Relaxed point defects in Ba3TaNbO7 (I4mm)

Each is one defect in a periodic cell, named by the atoms that it adds and removes. Nearby atoms may have rearranged, and its site needn't be the most stable one. Unless it was free, the lattice is the bulk crystal's, which may come from another functional.

One O vacancy (Ba27Nb9O62Ta9, net moment 0.1 μB), relaxed in r2SCAN:
107
Lattice="12.2567 0 0 -6.1284 -6.1284 10.8583 0 -24.5134 21.7165" pbc="T T T"
O 0 -2.039 2.053
Nb 2.036 -2.036 2.072
O 4.077 -2.036 2.062
Nb 6.128 -2.04 2.079
O 8.179 -2.036 2.062
Nb 10.221 -2.036 2.072
Ba 0 -4.086 4.017
Ba 4.042 -4.042 4.006
Ba 8.215 -4.042 4.006
Ba 2.052 -6.128 6.793
Ba 10.205 -6.128 6.793
O 0 -4.087 6.774
O 4.08 -4.08 6.782
O 8.177 -4.08 6.782
Ba 6.128 -6.128 6.878
Ta 0 -8.17 8.8
O 2.043 -8.173 8.793
Ta 4.079 -8.177 8.806
O 6.128 -8.174 8.798
Ta 8.177 -8.177 8.806
O 10.214 -8.173 8.793
O 0 -6.128 8.793
O 4.083 -6.128 8.798
O 8.174 -6.128 8.798
O 0 -8.174 10.795
O 4.084 -8.173 10.804
O 8.173 -8.173 10.804
Ba -2.035 -10.222 10.923
Ba 2.035 -10.222 10.923
Ba 6.128 -10.216 10.908
O 0 -14.318 12.948
O 4.092 -14.308 12.921
O 8.164 -14.308 12.921
O -2.061 -12.257 12.948
O 2.061 -12.257 12.948
Nb 4.088 -12.257 12.938
O 6.128 -12.257 12.901
Nb 8.168 -12.257 12.938
O -4.092 -10.206 12.921
O 0 -10.195 12.948
O 4.092 -10.206 12.921
Nb 0 -12.257 12.978
Ba -2.086 -14.343 14.864
Ba 2.086 -14.343 14.864
Ba 6.128 -14.299 14.875
O 0 -16.374 15.043
O 4.109 -16.366 15.042
O 8.147 -16.366 15.042
O -4.117 -12.257 15.043
O 4.117 -12.257 15.043
O 2.042 -18.385 17.633
O 6.128 -18.385 17.63
O 10.215 -18.385 17.633
O -2.048 -14.305 17.641
O 2.048 -14.305 17.641
O 6.128 -14.299 17.633
Ba 0 -16.333 17.651
Ba 4.086 -16.343 17.66
Ba 8.17 -16.343 17.66
O 6.128 -20.429 19.641
O 4.084 -18.385 19.641
O 8.173 -18.385 19.641
O 6.128 -16.341 19.641
O 2.044 -20.428 19.652
O 10.212 -20.428 19.652
Ta -2.042 -18.385 19.659
O 0 -18.385 19.651
Ta 2.042 -18.385 19.659
Ta 6.128 -18.385 19.653
O -2.044 -16.342 19.652
O 2.044 -16.342 19.652
O 6.128 -18.385 21.624
O 2.045 -22.469 21.663
O 6.128 -22.468 21.653
O 10.212 -22.469 21.663
O -2.045 -18.385 21.653
O 2.045 -18.385 21.653
Ba 0 -24.513 21.764
Ba 4.087 -24.513 21.767
Ba 8.169 -24.513 21.767
Ba -4.094 -20.42 21.782
Ba 0 -20.426 21.767
Ba 4.094 -20.42 21.782
O -2.039 -24.513 23.77
O 2.039 -24.513 23.77
O 6.128 -24.513 23.759
O -4.077 -22.477 23.779
Nb -2.036 -22.478 23.789
O 0 -22.474 23.77
Nb 2.036 -22.478 23.789
O 4.077 -22.477 23.779
Nb 6.128 -22.473 23.796
Ba -4.086 -24.513 25.733
Ba 0 -24.513 25.739
Ba 4.086 -24.513 25.733
O -2.019 -26.532 25.901
O 2.019 -26.532 25.901
O 6.128 -26.525 25.902
Ba -2.042 -26.555 28.518
Ba 2.042 -26.555 28.518
Ba 6.128 -26.565 28.509
Ta -4.079 -28.593 30.522
O -2.043 -28.597 30.51
Ta 0 -28.6 30.517
O 2.043 -28.597 30.51
Ta 4.079 -28.593 30.522
O 6.128 -28.596 30.514
